Relaxed structures: Im-3m Na(100) on P-6m2 LiPd(10-10)

4 cells of Na(100) on 6 of LiPd(10-10), with [010] along [0001]; the film is strained by −1.0% and −1.3% in the plane and +2.1% along its normal. The learned potential PET-MAD placed the film on the substrate, for up to three pairs of terminations. DFT then relaxed up to 6 Å on each side of the interface, with the rest of the substrate held and the rest of the film rigid, and the same atoms of each slab alone.

The interface (Li30Na24Pd30), relaxed in r2SCAN+rVV10:
84
Lattice="0 8.2549 0 -8.2807 0 0 0 0 35.84" pbc="T T F"
Li -5.528 4.125 6.772
Li -2.768 4.125 6.772
Li -0.007 4.125 6.772
Li -5.528 8.252 6.772
Li -2.768 8.252 6.772
Li -0.007 8.252 6.772
Pd -6.908 2.061 7.729
Pd -4.147 2.061 7.729
Pd -1.387 2.061 7.729
Pd -6.908 6.188 7.729
Pd -4.147 6.188 7.729
Pd -1.387 6.188 7.729
Li -6.896 -0.001 9.249
Li -4.136 -0.001 9.249
Li -1.376 -0.001 9.249
Li -6.896 4.127 9.249
Li -4.136 4.127 9.249
Li -1.376 4.127 9.249
Pd -5.521 2.063 10.088
Pd -2.761 2.063 10.088
Pd 0 2.063 10.088
Pd -5.521 6.19 10.088
Pd -2.761 6.19 10.088
Pd 0 6.19 10.088
Li -5.52 0 11.66
Li -2.76 0 11.66
Li 0 0 11.66
Li -5.52 4.127 11.66
Li -2.76 4.127 11.66
Li 0 4.127 11.66
Pd -6.902 2.064 12.489
Pd -4.141 2.064 12.463
Pd -1.379 2.064 12.488
Pd -6.902 6.192 12.489
Pd -4.141 6.192 12.463
Pd -1.379 6.192 12.489
Li -4.141 0.002 14.011
Li -4.141 4.13 14.01
Li -6.934 0.002 14.112
Li -1.346 0.002 14.11
Li -6.935 4.13 14.112
Li -1.346 4.13 14.111
Pd -5.503 2.067 14.856
Pd -2.778 2.067 14.856
Pd 0 2.067 14.887
Pd -5.503 6.194 14.857
Pd -2.778 6.194 14.856
Pd 0 6.194 14.888
Li -5.474 0.004 16.392
Li -2.803 0.004 16.389
Li -5.475 4.132 16.391
Li -2.804 4.132 16.389
Li 0 0.004 16.74
Li 0 4.132 16.742
Pd -6.883 2.069 17.205
Pd -1.398 2.069 17.204
Pd -6.883 6.196 17.205
Pd -1.399 6.196 17.206
Pd -4.14 2.068 17.316
Pd -4.14 6.196 17.318
Na -5.842 0.007 19.033
Na -2.449 0.009 19.029
Na -5.836 4.132 19.032
Na -2.454 4.131 19.028
Na -0.004 2.075 19.944
Na -0.006 6.194 19.942
Na -4.142 2.069 20.983
Na -4.139 6.2 20.972
Na -6.388 0.006 22.897
Na -1.893 0.007 22.896
Na -6.386 4.138 22.896
Na -1.895 4.137 22.896
Na -4.14 2.072 25.238
Na 0 2.072 25.238
Na -4.14 6.2 25.238
Na 0 6.2 25.238
Na -6.219 4.126 27.358
Na -2.079 4.126 27.358
Na -6.219 8.253 27.358
Na -2.079 8.253 27.358
Na -4.148 2.066 29.511
Na -0.007 2.066 29.511
Na -4.148 6.193 29.511
Na -0.007 6.193 29.511

The strained slab of Im-3m Na(100) alone (Na24), relaxed in r2SCAN+rVV10:
24
Lattice="0 8.2549 0 -8.2807 0 0 0 0 24" pbc="T T F"
Na -6.205 0.006 6.592
Na -2.07 0.006 6.586
Na -6.208 4.14 6.597
Na -2.075 4.138 6.592
Na -4.139 2.067 8.746
Na -0.002 2.07 8.737
Na -4.137 6.203 8.749
Na -0.003 6.202 8.743
Na -6.215 0.008 10.913
Na -2.068 0.009 10.915
Na -6.213 4.134 10.908
Na -2.069 4.132 10.91
Na -4.142 2.071 13.082
Na -0.002 2.071 13.082
Na -4.142 6.199 13.082
Na -0.002 6.199 13.082
Na -6.221 4.124 15.203
Na -2.08 4.124 15.203
Na -6.221 8.252 15.203
Na -2.08 8.252 15.203
Na -4.149 2.064 17.355
Na -0.009 2.064 17.355
Na -4.149 6.192 17.355
Na -0.009 6.192 17.355
